Relaxed point defects in Al2SSe2 (Cc)

Each is one defect in a periodic cell, named by the atoms that it adds and removes. Nearby atoms may have rearranged, and its site needn't be the most stable one. Unless it was free, the lattice is the bulk crystal's, which may come from another functional.

One interstitial Al atom (Al21S10Se20, charge +3), relaxed in r2SCAN+rVV10:
51
Lattice="-7.765 0 -6.22 5.7668 -9.9004 -0.0306 -9.5354 -3.3001 6.3117" pbc="T T T"
Se -5.667 -9.284 -3.85
S -1.94 -9.321 -3.886
S -7.668 -5.977 -3.892
Se -3.808 -5.895 -3.838
Se -5.667 -2.733 -3.784
Se -9.544 -2.591 -3.817
Al -2.02 -7.326 -3.06
Al -5.887 -6.955 -3.119
Al -7.665 -3.938 -3.079
Al -5.913 -0.425 -3.127
Al -13.633 -2.863 -1.105
S 1.953 -7.089 -0.753
Se -11.49 -10.52 -0.669
Se -0.015 -10.501 -0.727
Se -7.584 -10.379 -0.706
S -3.926 -10.38 -0.677
Se -5.748 -7.182 -0.713
S -9.65 -7.093 -0.661
Se -1.868 -7.072 -0.686
Se -11.52 -3.969 -0.696
Se 0.045 -3.903 -0.719
Se -7.653 -3.759 -0.659
Se -1.832 -0.476 -0.66
Se -13.39 -7.039 -0.635
S -15.535 -3.773 -0.572
S -3.911 -3.75 -0.594
Al -2.072 -9.412 -0.052
Al -9.556 -9.175 -0.075
Al 1.913 -9.278 -0.03
Al -7.8 -6.093 -0.042
Al -3.862 -5.847 0.014
Al -2.013 -2.832 -0.012
Al -9.663 -2.566 0.014
Al -13.437 -9.329 0.071
Al -15.388 -5.838 0.118
Se -7.592 -12.61 2.351
S -5.704 -9.31 2.422
Se -1.86 -9.199 2.385
Se -3.678 -6.123 2.427
Se -7.589 -5.896 2.407
Se -9.527 -9.301 2.46
S -11.477 -6.016 2.47
Se -9.493 -2.777 2.453
S -5.695 -2.734 2.753
Al -3.797 -10.405 3.124
Al 0.108 -10.395 3.098
Al -3.705 -3.795 3.107
Al -5.718 -7.139 3.188
Al -9.626 -6.877 3.215
Al -7.492 -10.425 3.289
Al -11.451 -3.974 3.254

S in place of one Al atom (Al19S11Se20, charge +3), loosely relaxed in r2SCAN+rVV10:
50
Lattice="-7.765 0 -6.22 5.7668 -9.9004 -0.0306 -9.5354 -3.3001 6.3117" pbc="T T T"
Se -3.94 -6.11 -4.137
S -1.74 -9.318 -3.982
S -7.661 -5.952 -4.01
Se -9.587 -2.622 -3.78
Se -5.769 -9.385 -3.708
Se -5.631 -2.665 -3.747
Al -2.039 -7.295 -3.188
Al -5.948 -7.006 -3.164
Al -7.68 -3.95 -3.119
Al -0.091 -10.266 -2.942
S 1.885 -7.629 -1.126
S -9.421 -7.358 -0.88
S -15.069 -3.843 -0.866
Se -1.874 -7.149 -0.773
Se 0.128 -3.841 -0.774
Se -11.468 -10.654 -0.74
S -3.904 -10.423 -0.677
Se -5.717 -7.213 -0.746
Se -11.553 -3.925 -0.716
Se -7.773 -3.89 -0.694
S -3.787 -3.852 -0.713
Se -0.077 -10.735 -0.593
Se -7.67 -10.538 -0.605
Se -13.371 -7.182 -0.649
Se -1.742 -0.573 -0.471
Al -2.06 -9.448 -0.007
Al -7.767 -6.206 0.006
Al -3.81 -5.917 0.003
S -13.521 -2.924 0.031
Al -1.955 -2.929 0.038
Al 1.89 -9.553 0.128
Al -9.73 -9.249 0.148
Al -9.623 -2.562 0.108
Al -15.273 -5.932 0.173
Se -1.825 -9.17 2.398
Se -3.709 -6.073 2.437
Se -7.637 -5.93 2.401
S -5.784 -2.768 2.436
Se -9.631 -9.246 2.516
S -11.539 -5.813 2.462
Se -9.481 -2.722 2.51
S -5.76 -9.336 2.598
Al -3.894 -3.725 2.964
Al -0.01 -10.602 3.101
Al -3.832 -10.281 3.065
Al -5.726 -7.211 3.145
Al -9.739 -6.892 3.124
Se -7.534 -12.085 3.163
Al -11.403 -3.861 3.447
Al -5.783 -9.574 5.901

S in place of one Al atom (Al19S11Se20, charge +2, atomic moments summing to 0.6 μB), relaxed in r2SCAN+rVV10:
50
Lattice="-7.765 0 -6.22 5.7668 -9.9004 -0.0306 -9.5354 -3.3001 6.3117" pbc="T T T"
Se -3.911 -6.075 -4.096
S -1.793 -9.345 -3.953
S -7.685 -5.963 -3.973
Se -5.736 -9.347 -3.776
Se -9.62 -2.654 -3.77
Se -5.652 -2.726 -3.736
Al -2.005 -7.295 -3.204
Al -5.937 -7.003 -3.184
Al -7.701 -3.957 -3.09
Al -0.078 -10.295 -3.017
S 1.96 -7.559 -1.17
Se -11.41 -10.608 -0.75
Se -5.773 -7.199 -0.759
Se -1.914 -7.16 -0.78
Se 0.08 -3.898 -0.765
S -3.902 -10.474 -0.683
Se -13.413 -7.252 -0.672
S -9.663 -7.057 -0.721
S -15.05 -3.922 -0.692
S -3.81 -3.868 -0.744
Se -7.677 -3.825 -0.666
Se -0.043 -10.679 -0.64
Se -7.578 -10.157 -0.647
Se -11.513 -4.08 -0.614
Se -1.768 -0.591 -0.522
Al -2.064 -9.468 -0.027
Al -9.663 -9.114 0.037
Al -7.808 -6.142 -0.002
Al -3.847 -5.917 0.008
Al -1.993 -2.938 0.035
Al 1.904 -9.459 0.059
Al -9.612 -2.611 0.124
Al -15.306 -6.035 0.189
S -13.455 -3.049 0.151
Se -9.603 -9.274 2.45
Se -1.83 -9.168 2.372
Se -3.749 -6.06 2.436
Se -7.631 -5.946 2.419
S -5.721 -9.355 2.474
S -11.543 -5.898 2.476
Se -9.466 -2.752 2.531
S -5.76 -2.697 2.536
Se -7.527 -12.217 2.923
Al -3.826 -10.294 3.059
Al -5.738 -7.266 3.12
Al -9.725 -6.951 3.119
Al -3.924 -3.731 3.09
Al 0.027 -10.508 3.178
Al -11.419 -3.917 3.386
Al -5.764 -9.629 5.975

Se in place of one Al atom (Al19S10Se21, charge +3), loosely relaxed in r2SCAN+rVV10:
50
Lattice="-7.765 0 -6.22 5.7668 -9.9004 -0.0306 -9.5354 -3.3001 6.3117" pbc="T T T"
Se -3.933 -6.105 -4.119
S -1.723 -9.321 -3.987
S -7.659 -5.957 -4.01
Se -5.625 -2.678 -3.754
Se -9.584 -2.629 -3.782
Se -5.75 -9.39 -3.713
Al -2.025 -7.297 -3.196
Al -5.946 -7.013 -3.169
Al -7.672 -3.953 -3.12
Al -0.089 -10.283 -2.935
S 1.895 -7.618 -1.11
S -15.165 -3.905 -0.882
S -9.507 -7.259 -0.842
Se -5.742 -7.224 -0.751
Se -1.881 -7.145 -0.782
Se 0.101 -3.885 -0.779
Se -11.456 -10.641 -0.748
S -3.893 -10.429 -0.68
Se -13.396 -7.2 -0.656
Se -11.476 -3.972 -0.727
Se -7.707 -3.874 -0.695
S -3.818 -3.848 -0.675
Se -0.07 -10.723 -0.583
Se -7.643 -10.427 -0.617
Se -1.73 -0.579 -0.467
Al -2.059 -9.441 -0.003
Al -7.781 -6.187 -0.001
Al -3.827 -5.928 -0.001
Al -1.961 -2.937 0.034
Al 1.906 -9.55 0.126
Al -9.736 -9.197 0.123
Se -13.516 -2.905 0.103
Al -9.583 -2.574 0.091
Al -15.309 -5.961 0.163
Se -1.82 -9.164 2.402
Se -3.718 -6.088 2.427
Se -7.642 -5.935 2.399
Se -9.624 -9.245 2.495
S -11.554 -5.82 2.48
S -5.785 -2.766 2.467
Se -9.477 -2.725 2.501
S -5.754 -9.342 2.559
Al -3.89 -3.737 2.948
Al 0.002 -10.59 3.098
Al -3.832 -10.281 3.054
Al -5.737 -7.226 3.136
Al -9.745 -6.899 3.119
Se -7.531 -12.088 3.171
Al -11.392 -3.864 3.452
Al -5.774 -9.583 5.931

Se in place of one Al atom (Al19S10Se21, charge +2, atomic moments summing to 0.7 μB), relaxed in r2SCAN+rVV10:
50
Lattice="-7.765 0 -6.22 5.7668 -9.9004 -0.0306 -9.5354 -3.3001 6.3117" pbc="T T T"
S -7.67 -5.988 -3.961
Se -3.874 -6.014 -3.955
S -1.845 -9.342 -3.936
Se -5.719 -9.358 -3.779
Se -5.671 -2.737 -3.755
Se -9.596 -2.649 -3.793
Al -1.982 -7.301 -3.154
Al -5.92 -7.016 -3.16
Al -7.697 -3.978 -3.096
Al -5.88 -0.417 -3.017
S 1.96 -7.366 -0.984
S -9.592 -7.115 -0.753
Se 0.058 -3.905 -0.759
Se -11.468 -10.568 -0.718
Se -0.004 -10.62 -0.658
S -3.866 -10.48 -0.725
Se -7.602 -10.221 -0.669
Se -13.399 -7.204 -0.651
Se -5.756 -7.238 -0.737
Se -1.881 -7.153 -0.737
Se -11.417 -4.082 -0.676
S -15.258 -3.898 -0.711
S -3.845 -3.871 -0.695
Se -7.64 -3.839 -0.669
Se -1.805 -0.575 -0.588
Al -2.047 -9.468 -0.027
Al 1.919 -9.341 0.036
Al -7.774 -6.153 0.016
Al -3.835 -5.936 0.022
Al -2.01 -2.914 0.012
Al -9.697 -9.14 0.074
Se -13.504 -2.897 0.101
Al -9.57 -2.607 0.104
Al -15.328 -6.017 0.164
S -5.714 -9.344 2.403
Se -1.841 -9.209 2.381
Se -3.737 -6.09 2.445
S -11.52 -5.96 2.447
Se -7.622 -5.951 2.431
Se -9.562 -9.309 2.467
Se -9.487 -2.757 2.517
S -5.749 -2.737 2.532
Se -7.571 -12.343 2.779
Al -3.883 -3.751 3.042
Al 0.041 -10.534 3.106
Al -3.867 -10.305 3.08
Al -5.736 -7.288 3.139
Al -9.703 -6.98 3.127
Al -11.446 -3.958 3.317
Al -5.789 -9.559 6.151

Al in place of one S atom (Al21S9Se20, charge +1), relaxed in r2SCAN+rVV10:
50
Lattice="-7.765 0 -6.22 5.7668 -9.9004 -0.0306 -9.5354 -3.3001 6.3117" pbc="T T T"
Al -1.685 -9.527 -4.805
Se -3.956 -5.875 -3.9
Se -5.727 -9.356 -3.765
S -7.814 -6.108 -3.837
Se -9.559 -2.665 -3.777
Se -5.605 -3.067 -3.741
Al -2.124 -7.341 -3.453
Al -5.957 -7.016 -3.141
Al -7.717 -4.075 -3.06
Al -5.881 -0.749 -3.108
Se -1.948 -7.23 -0.951
S -3.817 -10.475 -0.753
S 1.903 -7.163 -0.802
Se 0.066 -10.58 -0.691
Se -11.544 -10.387 -0.734
Se -5.766 -7.196 -0.718
S -9.638 -7.081 -0.668
Se -13.409 -7.041 -0.664
Se 0.048 -3.949 -0.705
S -3.822 -3.849 -0.682
Se -7.667 -10.397 -0.632
Se -11.55 -3.921 -0.64
Se -7.64 -3.817 -0.645
Se -1.782 -0.493 -0.498
S -15.536 -3.728 -0.303
Al -1.993 -9.482 -0.055
Al 1.894 -9.169 0.048
Al -7.797 -6.132 0.028
Al -3.814 -5.942 -0.024
Al -1.992 -2.909 0.027
Al -9.621 -9.125 0.072
Al -9.616 -2.614 0.067
Al -15.39 -5.97 0.203
Al -13.506 -2.778 0.182
S -5.741 -9.302 2.381
Se -1.813 -9.235 2.367
Se -3.707 -6.069 2.419
Se -9.567 -9.376 2.462
Se -7.628 -5.941 2.46
S -5.717 -2.757 2.476
Se -9.455 -2.711 2.504
Se -7.608 -12.628 2.566
S -11.482 -5.988 2.591
Al -3.896 -10.255 3.046
Al -5.713 -7.248 3.126
Al -3.882 -3.741 3.127
Al 0.04 -10.594 3.161
Al -9.658 -7.05 3.167
Al -11.383 -3.923 3.276
Al -5.874 -9.381 6.222

Al in place of one S atom (Al21S9Se20, charge +3), relaxed in r2SCAN+rVV10:
50
Lattice="-7.765 0 -6.22 5.7668 -9.9004 -0.0306 -9.5354 -3.3001 6.3117" pbc="T T T"
Al -1.803 -9.277 -5.597
S -7.67 -6.02 -3.892
Se -3.843 -6.049 -3.852
Se -5.726 -9.372 -3.753
Se -5.81 -2.726 -3.776
Se -9.606 -2.649 -3.739
Al -1.944 -7.381 -3.245
Al -5.933 -7.044 -3.057
Al -5.752 -0.444 -3.11
Al -7.769 -4.037 -2.998
Se 0.041 -10.524 -0.751
Se -1.905 -7.231 -0.822
S 1.918 -7.148 -0.812
S -3.85 -10.484 -0.674
Se -5.75 -7.239 -0.654
Se 0.03 -3.97 -0.699
S -3.827 -3.84 -0.688
Se -11.493 -10.446 -0.647
Se -7.591 -10.382 -0.634
Se -13.372 -7.061 -0.591
S -9.626 -7.117 -0.643
Se -11.513 -3.983 -0.642
Se -7.598 -3.833 -0.607
S -15.435 -3.758 -0.485
Se -1.825 -0.501 -0.535
Al -2.036 -9.493 0.025
Al -3.843 -5.917 0.016
Al -13.651 -9.387 0.057
Al -9.515 -9.138 0.131
Al 1.859 -9.117 0.091
Al -7.786 -6.154 0.065
Al -15.405 -5.985 0.129
Al -1.998 -2.956 0.089
Al -13.426 -2.767 0.089
Al -9.592 -2.656 0.069
Se -1.806 -9.231 2.431
Se -3.692 -6.092 2.445
Se -7.543 -12.49 2.49
Se -9.483 -9.415 2.518
S -5.732 -9.366 2.527
Se -7.628 -5.997 2.498
Se -9.428 -2.802 2.518
S -5.753 -2.776 2.49
S -11.541 -6.039 2.59
Al -3.856 -10.356 2.979
Al -3.909 -3.764 3.126
Al 0.053 -10.615 3.165
Al -5.686 -7.274 3.177
Al -9.69 -7.052 3.184
Al -11.395 -3.97 3.224

Al in place of one S atom (Al21S9Se20, charge -1), relaxed in r2SCAN+rVV10:
50
Lattice="-7.765 0 -6.22 5.7668 -9.9004 -0.0306 -9.5354 -3.3001 6.3117" pbc="T T T"
Al -2.399 -9.688 -4.415
Se -5.725 -9.341 -3.775
S -7.721 -6.064 -3.797
Se -3.831 -5.837 -3.773
Se -9.577 -2.701 -3.829
Se -5.607 -2.88 -3.736
Al -1.96 -7.482 -3.188
Al -5.842 -6.973 -3.142
Al -7.636 -3.996 -3.097
Al -6.056 -0.414 -3.13
S -3.706 -10.423 -0.815
Se -1.908 -0.567 -0.813
Se 0.085 -10.533 -0.661
S -9.567 -7.15 -0.7
Se -5.716 -7.205 -0.703
Se -1.846 -7.101 -0.684
S 1.989 -7.144 -0.716
Se -11.48 -3.873 -0.674
S -3.842 -3.862 -0.652
Se 0.05 -3.906 -0.743
Se -7.624 -3.818 -0.662
Se -11.492 -10.476 -0.639
Se -7.623 -10.421 -0.641
Se -13.414 -7.107 -0.628
S -15.407 -3.833 -0.553
Al -1.925 -9.411 -0.004
Al 1.954 -9.203 0.013
Al -7.76 -6.146 0.007
Al -2.001 -2.867 -0.042
Al -9.57 -2.554 0.04
Al -9.572 -9.177 0.114
Al -3.798 -5.931 0.062
Al -13.546 -2.841 0.074
Al -13.541 -9.421 0.156
Al -15.37 -5.91 0.196
S -11.418 -6.057 2.348
Se -7.629 -12.578 2.43
S -5.686 -9.33 2.396
Se -1.839 -9.271 2.431
Se -7.579 -5.938 2.435
Se -9.475 -9.353 2.5
Se -3.736 -6.083 2.492
Se -9.512 -2.743 2.46
S -5.691 -2.733 2.46
Al -3.894 -10.325 3.148
Al -9.627 -7.039 3.125
Al -11.53 -4.009 3.086
Al -3.874 -3.75 3.121
Al 0.062 -10.572 3.161
Al -5.725 -7.293 3.183

Al in place of one S atom (Al21S9Se20, charge -3), relaxed in r2SCAN+rVV10:
50
Lattice="-7.765 0 -6.22 5.7668 -9.9004 -0.0306 -9.5354 -3.3001 6.3117" pbc="T T T"
Al -2.445 -9.678 -4.107
Se -5.789 -9.348 -3.753
S -7.693 -6.023 -3.758
Se -3.809 -5.868 -3.797
Se -9.585 -2.73 -3.789
Se -5.597 -2.812 -3.749
Al -0.246 -10.162 -3.19
Al -1.877 -7.486 -3.186
Al -5.821 -6.991 -3.151
Al -7.594 -3.948 -3.081
Al -2.281 -9.555 -1.516
Se -11.481 -10.492 -0.651
Se -0.003 -10.523 -0.713
Se -5.7 -7.166 -0.7
S 1.963 -7.156 -0.683
Se -1.855 -7.137 -0.68
S -15.266 -3.901 -0.691
Se 0.053 -3.875 -0.727
Se -1.922 -0.517 -0.703
Se -7.622 -10.439 -0.609
Se -13.414 -7.151 -0.607
S -9.555 -7.125 -0.65
Se -11.466 -3.961 -0.633
Se -7.615 -3.779 -0.638
S -3.84 -3.835 -0.62
S -4.034 -10.417 -0.397
Al 1.806 -9.228 0.034
Al -7.737 -6.122 0.014
Al -3.726 -5.931 0.031
Al -2.005 -2.833 -0.008
Al -13.525 -9.477 0.14
Al -9.576 -9.193 0.092
Al -13.501 -2.862 0.091
Al -9.598 -2.595 0.128
Al -15.344 -5.903 0.196
Se -7.53 -12.574 2.435
Se -1.816 -9.267 2.419
S -11.411 -6.033 2.444
Se -7.535 -5.939 2.445
S -5.696 -9.372 2.517
Se -9.447 -9.304 2.489
Se -3.727 -6.091 2.49
S -5.638 -2.713 2.476
Se -9.442 -2.793 2.551
Al -3.777 -10.292 3.105
Al -9.594 -7.021 3.135
Al -0.041 -10.539 3.182
Al -5.686 -7.314 3.203
Al -11.458 -3.981 3.193
Al -3.872 -3.777 3.168

Al in place of one S atom (Al21S9Se20, charge +2, atomic moments summing to 0.4 μB), relaxed in r2SCAN+rVV10:
50
Lattice="-7.765 0 -6.22 5.7668 -9.9004 -0.0306 -9.5354 -3.3001 6.3117" pbc="T T T"
Al -1.785 -9.302 -5.275
S -7.782 -6.065 -3.85
Se -3.944 -5.892 -3.861
Se -5.734 -9.351 -3.77
Se -5.703 -2.884 -3.752
Se -9.585 -2.648 -3.754
Al -2.1 -7.341 -3.348
Al -5.861 -0.534 -3.19
Al -5.968 -7.017 -3.107
Al -7.743 -4.046 -3.032
Se -1.955 -7.233 -0.898
Se 0.037 -10.532 -0.773
S 1.912 -7.149 -0.807
Se -11.514 -10.46 -0.657
S -3.845 -10.489 -0.71
Se -5.771 -7.222 -0.694
Se 0.039 -3.97 -0.696
S -3.824 -3.836 -0.679
Se -7.626 -10.394 -0.632
Se -13.387 -7.056 -0.632
S -9.649 -7.118 -0.649
Se -11.523 -3.968 -0.646
Se -7.62 -3.836 -0.623
Se -1.801 -0.491 -0.511
S -15.479 -3.746 -0.398
Al -2.024 -9.495 -0.021
Al -13.648 -9.383 0.045
Al -7.805 -6.155 0.041
Al -3.847 -5.924 -0.005
Al -9.565 -9.148 0.115
Al 1.856 -9.143 0.056
Al -1.991 -2.931 0.065
Al -13.451 -2.781 0.131
Al -9.602 -2.644 0.07
Al -15.398 -5.986 0.169
Se -1.817 -9.245 2.399
Se -3.707 -6.082 2.426
Se -7.56 -12.56 2.516
Se -9.552 -9.424 2.503
S -5.726 -9.358 2.474
Se -7.63 -5.996 2.476
Se -9.425 -2.781 2.515
S -5.729 -2.762 2.475
S -11.51 -6.025 2.599
Al -3.868 -10.34 3.036
Al -3.894 -3.753 3.125
Al 0.05 -10.603 3.162
Al -5.697 -7.278 3.151
Al -9.675 -7.07 3.182
Al -11.385 -3.956 3.247

Al in place of one S atom (Al21S9Se20, charge -2, atomic moments summing to 0.3 μB), relaxed in r2SCAN+rVV10:
50
Lattice="-7.765 0 -6.22 5.7668 -9.9004 -0.0306 -9.5354 -3.3001 6.3117" pbc="T T T"
Al -2.245 -9.57 -4.032
Se -5.744 -9.346 -3.763
S -7.752 -6.05 -3.771
Se -3.901 -5.818 -3.845
Se -5.596 -2.914 -3.77
Se -9.555 -2.679 -3.787
Al -2.042 -7.282 -3.189
Al -5.88 -7.001 -3.155
Al -5.896 -0.526 -3.166
Al -7.639 -3.988 -3.067
Al -2.299 -9.557 -1.456
Se -11.485 -10.497 -0.665
Se -0.024 -10.494 -0.738
Se -5.718 -7.166 -0.71
S 1.937 -7.151 -0.714
Se -1.878 -7.134 -0.723
S -15.291 -3.9 -0.664
Se 0.06 -3.902 -0.718
Se -7.615 -10.445 -0.593
Se -13.376 -7.135 -0.624
S -9.576 -7.129 -0.63
Se -11.468 -3.964 -0.631
Se -7.612 -3.784 -0.634
S -3.832 -3.819 -0.639
Se -1.894 -0.503 -0.65
S -4.05 -10.414 -0.362
Al 1.82 -9.211 0.026
Al -7.755 -6.127 0.025
Al -3.759 -5.913 0.018
Al -1.99 -2.839 -0.009
Al -13.538 -9.466 0.066
Al -9.585 -9.205 0.085
Al -13.505 -2.872 0.093
Al -9.599 -2.604 0.132
Al -15.328 -5.93 0.154
Se -1.779 -9.258 2.422
Se -7.547 -12.61 2.459
S -5.686 -9.36 2.518
Se -9.496 -9.341 2.495
Se -3.696 -6.067 2.462
S -11.415 -6.027 2.494
Se -7.543 -5.954 2.452
S -5.626 -2.707 2.465
Se -9.429 -2.789 2.553
Al -3.758 -10.283 3.082
Al -9.596 -7.041 3.146
Al -0.015 -10.545 3.198
Al -5.66 -7.295 3.182
Al -11.425 -3.967 3.228
Al -3.853 -3.747 3.169

Al in place of one Se atom (Al21S10Se19, charge +1), relaxed in r2SCAN+rVV10:
50
Lattice="-7.765 0 -6.22 5.7668 -9.9004 -0.0306 -9.5354 -3.3001 6.3117" pbc="T T T"
S -7.645 -5.941 -3.893
Se -3.906 -5.918 -3.918
Se -5.704 -9.361 -3.755
Se -5.666 -2.558 -3.789
S -2.099 -9.331 -3.729
Se -9.575 -2.743 -3.749
Al 0.008 -9.892 -3.365
Al -2.047 -7.258 -3.117
Al -5.91 -7.007 -3.128
Al -7.554 -3.899 -3.067
Al -13.581 -2.902 -1.071
S 1.947 -7.385 -0.895
Se 0.039 -10.567 -0.808
Se -11.519 -10.567 -0.725
Se -7.659 -10.427 -0.657
Se -5.758 -7.263 -0.717
Se -13.476 -7.21 -0.696
S -9.628 -7.168 -0.746
Se -1.89 -7.117 -0.698
Se 0.047 -3.961 -0.748
S -3.879 -10.484 -0.636
Se -11.496 -4.041 -0.579
Se -7.592 -3.852 -0.638
S -3.887 -3.853 -0.555
Se -1.735 -0.599 -0.464
S -15.447 -3.764 -0.377
Al -1.989 -9.489 -0.111
Al -9.664 -9.207 0.031
Al -7.811 -6.183 -0.036
Al -3.866 -5.952 0.047
Al -1.988 -2.93 0.034
Al 1.951 -9.435 0.057
Al -15.391 -5.907 0.135
Al -9.569 -2.652 0.097
Se -1.853 -9.252 2.347
Se -7.639 -6.052 2.406
S -5.85 -9.667 2.458
Se -9.633 -9.282 2.457
Se -3.822 -6.285 2.454
Se -9.194 -2.866 2.497
S -11.538 -5.798 2.554
S -5.644 -2.824 2.816
Al -3.821 -10.491 3.042
Al 0.06 -10.46 3.146
Al -5.868 -7.478 3.132
Al -7.294 -11.686 3.225
Al -9.782 -6.925 3.161
Al -3.697 -3.968 3.212
Al -11.342 -3.723 3.379
Al -5.796 -9.525 6.202

Al in place of one Se atom (Al21S10Se19, charge +3), loosely relaxed in r2SCAN+rVV10:
50
Lattice="-7.765 0 -6.22 5.7668 -9.9004 -0.0306 -9.5354 -3.3001 6.3117" pbc="T T T"
S -1.82 -9.355 -3.914
S -7.613 -5.979 -3.913
Se -3.798 -5.98 -3.871
Se -5.654 -9.358 -3.796
Se -9.553 -2.68 -3.821
Se -5.599 -2.738 -3.792
Al -1.965 -7.347 -3.084
Al -5.872 -7.01 -3.112
Al -7.62 -3.952 -3.068
Al -5.795 -0.415 -3.12
Al -13.621 -2.948 -1.162
S 1.944 -7.22 -0.801
Se -11.489 -10.602 -0.688
Se 0.024 -10.568 -0.727
Se -7.583 -10.482 -0.683
S -3.899 -10.45 -0.72
Se -5.764 -7.258 -0.711
Se -13.408 -7.154 -0.671
Se -1.862 -7.142 -0.694
Se -11.523 -4.065 -0.703
Se 0.042 -3.96 -0.748
S -9.656 -7.198 -0.646
Se -7.654 -3.828 -0.645
S -3.914 -3.844 -0.577
Se -1.848 -0.545 -0.647
S -15.48 -3.803 -0.454
Al -2.055 -9.481 -0.068
Al -13.467 -9.448 0.033
Al -9.563 -9.278 -0.017
Al 1.921 -9.326 0.04
Al -7.817 -6.172 -0.038
Al -3.865 -5.948 0.018
Al -2.012 -2.92 -0.019
Al -9.678 -2.634 -0.029
Al -15.369 -5.915 0.098
S -5.788 -9.533 2.446
Se -1.854 -9.286 2.37
Se -3.748 -6.257 2.426
Se -7.614 -5.974 2.408
Se -9.582 -2.835 2.426
Se -9.468 -9.422 2.474
S -11.548 -6.011 2.478
S -5.693 -2.811 2.724
Al -3.817 -10.456 3.114
Al 0.11 -10.471 3.121
Al -3.711 -3.918 3.088
Al -7.467 -11.055 3.233
Al -5.806 -7.336 3.158
Al -9.675 -6.945 3.175
Al -11.54 -3.959 3.273

Al in place of one Se atom (Al21S10Se19, charge +5), loosely relaxed in r2SCAN+rVV10:
50
Lattice="-7.765 0 -6.22 5.7668 -9.9004 -0.0306 -9.5354 -3.3001 6.3117" pbc="T T T"
S -1.605 -9.227 -4.115
S -7.659 -6.245 -3.956
Se -5.608 -9.425 -3.891
Se -9.54 -2.8 -3.906
Se -3.813 -5.909 -3.757
Se -5.869 -2.71 -3.676
Al -7.69 -4.22 -3.165
Al -5.849 -7.109 -3.12
Al -2.096 -7.44 -3.015
Al -7.177 -0.915 -2.612
S -3.345 -10.627 -1.175
Al -13.686 -2.948 -1.193
Se 0.048 -4.006 -0.758
Se -7.53 -10.506 -0.697
Se -5.712 -7.374 -0.714
S 1.983 -7.157 -0.666
Se -1.854 -7.129 -0.67
Se -11.551 -4.029 -0.737
Se -7.629 -3.998 -0.733
Se -11.506 -10.623 -0.62
Se 0.016 -10.628 -0.613
S -9.689 -7.219 -0.631
Se -13.45 -7.07 -0.565
S -3.966 -3.855 -0.643
Se -1.755 -0.571 -0.63
Al -9.596 -2.744 -0.194
Al 1.949 -9.403 -0.077
Al -9.509 -9.305 -0.117
Al -7.784 -6.305 -0.058
Al -2.044 -2.982 -0.108
Al -3.895 -5.941 0.009
Al -1.904 -9.41 0.105
Al -13.395 -9.351 0.166
Al -15.478 -5.865 0.201
Se -9.522 -2.634 2.27
Se -9.562 -9.386 2.44
S -5.71 -9.288 2.421
Se -3.661 -6.178 2.427
S -11.438 -6.031 2.449
Se -7.597 -5.961 2.376
Se -1.874 -9.186 2.492
S -5.75 -2.792 2.681
Al 0.131 -10.469 3.08
Al -3.773 -3.852 3.05
Al -3.819 -10.368 3.226
Al -5.697 -7.09 3.242
Al -9.608 -7.002 3.159
Al -10.889 -4.189 3.385
Al -7.536 -9.912 3.518
S -7.827 -3.889 5.496

Al in place of one Se atom (Al21S10Se19, charge -1), loosely relaxed in r2SCAN+rVV10:
50
Lattice="-7.765 0 -6.22 5.7668 -9.9004 -0.0306 -9.5354 -3.3001 6.3117" pbc="T T T"
Se -3.902 -5.999 -3.996
S -7.673 -6.003 -3.89
Se -5.773 -9.356 -3.845
Se -9.605 -2.761 -3.763
Se -5.712 -2.654 -3.77
S -2.112 -9.41 -3.695
Al -2.038 -7.321 -3.152
Al -5.906 -7.047 -3.166
Al -0.096 -10.113 -3.07
Al -7.635 -3.959 -3.08
S 1.995 -7.467 -1.124
Se -7.674 -10.269 -0.769
S -3.769 -3.888 -0.754
Se -11.498 -10.557 -0.724
Se -13.461 -7.225 -0.667
Se -5.74 -7.219 -0.741
S -9.692 -7.072 -0.665
Se -1.904 -7.129 -0.716
Se -7.603 -3.859 -0.657
Se 0.116 -3.914 -0.724
Se -0.067 -10.671 -0.628
S -3.875 -10.492 -0.639
S -15.182 -3.775 -0.601
Se -11.543 -3.842 -0.572
Se -1.734 -0.609 -0.475
Al 1.919 -9.437 -0.058
Al -2.039 -9.47 -0.03
Al -9.653 -9.156 -0.009
Al -7.808 -6.174 -0.024
Al -1.962 -2.929 0.032
Al -3.853 -5.906 0.055
Al -15.335 -5.809 0.143
Al -9.577 -2.652 0.132
Al -7.736 -12.481 0.314
S -5.714 -9.467 2.401
Se -9.598 -9.368 2.43
Se -1.857 -9.201 2.391
Se -7.604 -6.053 2.408
S -5.627 -2.736 2.377
Se -3.787 -6.097 2.474
S -11.459 -5.928 2.527
Se -9.248 -2.834 2.531
Al -7.482 -12.128 2.844
Al -3.822 -10.426 3.046
Al 0.013 -10.579 3.08
Al -5.738 -7.378 3.142
Al -9.697 -7.013 3.167
Al -3.901 -3.748 3.251
Al -11.399 -3.852 3.356
Al -5.84 -9.575 6.094
